Relaxed structures from a DFT study of interstitial H in amorphous Ga-Zn oxide (Ga:Zn = 1:1)

They can include metastable forms and reference structures, such as a clean host or a free molecule. Learned potentials proposed many of the starting structures, and made any amorphous part.

A periodic cell (Ga36O90Zn36), relaxed in r2SCAN:
162
Lattice="12.5286 0 0 0 12.5286 0 0 0 12.5286" pbc="T T T"
Zn 9.167 4.478 0.089
Ga 11.947 6.256 0.097
O 2.322 2.676 0.217
O 8.528 10.155 0.16
O 1.346 0.012 0.308
Ga 2.622 7.34 0.257
Zn 1.881 10.741 0.312
O 4.34 0.562 0.496
O 7.302 1.073 0.486
O 3.434 5.455 0.512
O 1.527 8.905 0.526
Zn 10.088 11.222 0.472
Ga 11.884 3.079 0.601
O 4.257 8.429 0.637
O 10.079 3.019 0.921
O 11.854 10.592 0.999
O 5.655 3.834 1.087
O 0.035 4.778 1.074
O 11.358 7.553 1.245
Zn 9.215 1.334 1.395
Ga 6.923 6.383 1.452
Ga 0.01 8.977 1.546
Ga 7.696 9.694 1.689
Zn 12.322 12.417 1.728
Zn 6.316 2.208 1.796
O 8.462 5.341 1.768
O 7.892 7.877 1.756
O 12.447 1.978 1.951
Ga 4.309 4.711 2.094
O 1.973 6.905 2.123
Zn 9.673 7.159 2.12
Ga 4.283 9.534 2.083
O 5.971 10.291 2.076
Zn 1.842 2.276 2.232
O 3.11 10.933 2.236
O 10.098 12.368 2.175
Zn 4.133 0.092 2.427
Ga 1.246 5.276 2.428
O 5.46 6.257 2.544
O 2.608 4.082 2.719
O 5.942 0.666 2.979
O 7.949 2.514 2.993
Ga 8.583 4.226 3.332
O 8.471 10.232 3.257
O 3.077 1.375 3.375
O 0.612 9.092 3.355
Zn 11.237 2.607 3.48
O 0.481 12.15 3.531
O 5.128 3.735 3.638
O 4.036 8.661 3.736
Zn 1.765 10.793 3.695
Zn 6.514 11.282 3.698
O 10.328 4.229 3.774
Zn 2.086 7.813 3.829
Ga 9.602 11.763 3.831
Ga 5.462 7.476 3.932
O 10.267 7.483 3.921
O 0.47 5.332 4.113
Ga 7.043 1.478 4.35
Ga 3.962 2.513 4.479
Zn 8.813 8.713 4.549
Zn 11.591 8.901 4.489
O 10.575 0.915 4.574
O 0.332 2.43 4.643
O 7.667 5.203 4.639
Zn 11.133 5.833 4.642
O 6.867 8.317 4.65
O 7.952 12.372 4.64
Ga 12.422 0.657 4.867
Ga 5.903 4.774 4.948
O 10.474 10.453 4.88
Ga 1.177 3.964 5.16
O 4.8 6.264 5.161
O 5.334 1.634 5.44
O 5.544 11.154 5.412
O 2.925 3.571 5.536
Zn 4.215 9.774 5.517
O 2.439 10.514 5.489
O 2.273 7.513 5.76
O 7.817 2.372 5.866
Zn 9.556 1.619 6.133
O 11.985 7.971 6.198
Zn 8.621 5.883 6.312
Zn 4.626 0.017 6.379
O 10.527 5.519 6.516
O 9.01 7.921 6.515
Zn 7.374 11.675 6.466
O 5.609 4.022 6.567
Ga 3.806 6.915 6.574
Zn 6.864 8.164 6.569
Zn 10.721 11.211 6.593
O 12.514 12.353 6.551
O 2.845 0.419 6.895
O 0.852 4.435 6.918
Ga 1.691 11.44 6.902
Ga 6.346 2.33 7.004
Ga 1.089 8.205 7.003
O 4.713 8.482 6.986
O 9.226 12.362 7.067
O 10.895 2.558 7.162
Ga 11.578 4.248 7.331
Zn 2.822 3.947 7.425
O 6.967 6.348 7.374
Ga 10.614 7.985 7.421
O 7.133 9.915 7.485
O 6.301 0.495 7.66
O 0.813 9.914 7.653
O 3.86 5.631 7.925
Zn 11.98 1.227 7.957
O 10.437 9.854 8.044
Ga 5.762 5.07 8.105
O 3.802 2.542 8.383
O 1.589 7.369 8.547
Ga 2.468 1.225 8.572
Zn 5.389 9.347 8.58
Ga 8.642 9.843 8.559
O 0.926 2.188 8.775
O 6.449 3.242 8.75
Zn 9.317 0.235 8.93
Zn 12.292 10.928 8.873
O 4.71 11.166 8.864
O 1.684 11.93 8.891
O 8.901 5.306 9.124
O 11.119 7.326 9.11
O 11.753 4.54 9.194
Zn 7.694 6.84 9.24
Ga 6.293 12.083 9.336
O 11.305 12.472 9.322
Zn 8.279 3.551 9.509
Zn 2.704 6.134 9.511
O 8.031 11.367 9.573
O 9.251 1.926 9.804
Ga 5.011 2.384 9.759
Ga 10.491 5.737 9.837
O 6.037 5.793 9.801
O 8.399 8.516 9.792
Zn 0.335 7.436 9.935
Ga 3.19 11.513 9.872
Ga 0.523 3.506 9.998
O 2.056 4.442 10.324
O 3.303 0.861 10.366
O 5.745 8.669 10.371
O 6.107 1.044 10.476
Zn 11.085 1.153 10.857
Ga 5.254 6.998 10.971
O 3.446 7.089 10.999
O 4.666 3.63 11.061
Zn 7.564 9.781 11.091
O 2.987 10.457 11.259
Zn 8.315 1.569 11.44
O 12.191 2.642 11.371
O 6.021 11.077 11.418
O 7.792 3.656 11.503
O 0.815 6.779 11.614
O 10.481 5.629 11.683
Zn 4.657 9.681 11.7
Ga 3.02 4.119 11.874
Ga 6.152 4.345 11.898
O 9.88 0.413 12.09
Ga 5.916 0.164 12.218
Ga 2.728 0.988 12.177
O 6.347 6.185 12.261
